Relaxed structures: ScZr4TiGe4

In ScZr4TiGe4, every Sc atom was replaced by Li, Y or Lu. Each began in the structure of ScZr4TiGe4, and the atoms and the lattice relaxed within its symmetry.

ScZr4TiGe4 (P4/m), relaxed in HSE06 (our DFT code):
{"group": "P4/m", "cell": {"a": 7.055, "c": 3.791}, "sites": [["Ge", "4j", 0.1339, 0.63, 0], ["Sc", "1a", 0, 0, 0], ["Ti", "1c", 0.5, 0.5, 0], ["Zr", "4k", 0.1762, 0.3378, 0.5]]}

ScZr4TiGe4 (P4/m), relaxed in AM05 (SIESTA):
{"group": "P4/m", "cell": {"a": 7.038, "c": 3.75}, "sites": [["Ge", "4j", 0.1331, 0.6302, 0], ["Sc", "1a", 0, 0, 0], ["Ti", "1c", 0.5, 0.5, 0], ["Zr", "4k", 0.1761, 0.3357, 0.5]]}

LiZr4TiGe4 (P4/m), relaxed in PBEsol (our DFT code):
{"group": "P4/m", "cell": {"a": 6.869, "c": 3.806}, "sites": [["Ge", "4j", 0.1341, 0.6253, 0], ["Li", "1a", 0, 0, 0], ["Ti", "1c", 0.5, 0.5, 0], ["Zr", "4k", 0.1721, 0.3265, 0.5]]}

LiZr4TiGe4 (P4/m), relaxed in HISS+SOC (our DFT code):
{"group": "P4/m", "cell": {"a": 6.879, "c": 3.827}, "sites": [["Ge", "4j", 0.1341, 0.6235, 0], ["Li", "1a", 0, 0, 0], ["Ti", "1c", 0.5, 0.5, 0], ["Zr", "4k", 0.1726, 0.3254, 0.5]]}

YZr4TiGe4 (P4/m), relaxed in PBEsol (our DFT code):
{"group": "P4/m", "cell": {"a": 7.16, "c": 3.715}, "sites": [["Ge", "4j", 0.1341, 0.6246, 0], ["Ti", "1c", 0.5, 0.5, 0], ["Y", "1a", 0, 0, 0], ["Zr", "4k", 0.1797, 0.3373, 0.5]]}

YZr4TiGe4 (P4/m), relaxed in HISS+SOC (our DFT code):
{"group": "P4/m", "cell": {"a": 7.163, "c": 3.787}, "sites": [["Ge", "4j", 0.1353, 0.6246, 0], ["Ti", "1c", 0.5, 0.5, 0], ["Y", "1a", 0, 0, 0], ["Zr", "4k", 0.1803, 0.3404, 0.5]]}

LuZr4TiGe4 (P4/m), relaxed in PBEsol (our DFT code):
{"group": "P4/m", "cell": {"a": 7.1, "c": 3.729}, "sites": [["Ge", "4j", 0.1339, 0.6268, 0], ["Lu", "1a", 0, 0, 0], ["Ti", "1c", 0.5, 0.5, 0], ["Zr", "4k", 0.1777, 0.3367, 0.5]]}

LuZr4TiGe4 (P4/m), relaxed in HSE06 (our DFT code):
{"group": "P4/m", "cell": {"a": 7.139, "c": 3.789}, "sites": [["Ge", "4j", 0.1353, 0.6267, 0], ["Lu", "1a", 0, 0, 0], ["Ti", "1c", 0.5, 0.5, 0], ["Zr", "4k", 0.1781, 0.3397, 0.5]]}

LuZr4TiGe4 (P4/m), relaxed in HISS+SOC (our DFT code):
{"group": "P4/m", "cell": {"a": 7.113, "c": 3.786}, "sites": [["Ge", "4j", 0.1351, 0.6264, 0], ["Lu", "1a", 0, 0, 0], ["Ti", "1c", 0.5, 0.5, 0], ["Zr", "4k", 0.1784, 0.3394, 0.5]]}

LuZr4TiGe4 (P4/m), relaxed in AM05 (SIESTA):
{"group": "P4/m", "cell": {"a": 7.115, "c": 3.731}, "sites": [["Ge", "4j", 0.1342, 0.6272, 0], ["Lu", "1a", 0, 0, 0], ["Ti", "1c", 0.5, 0.5, 0], ["Zr", "4k", 0.1778, 0.3367, 0.5]]}
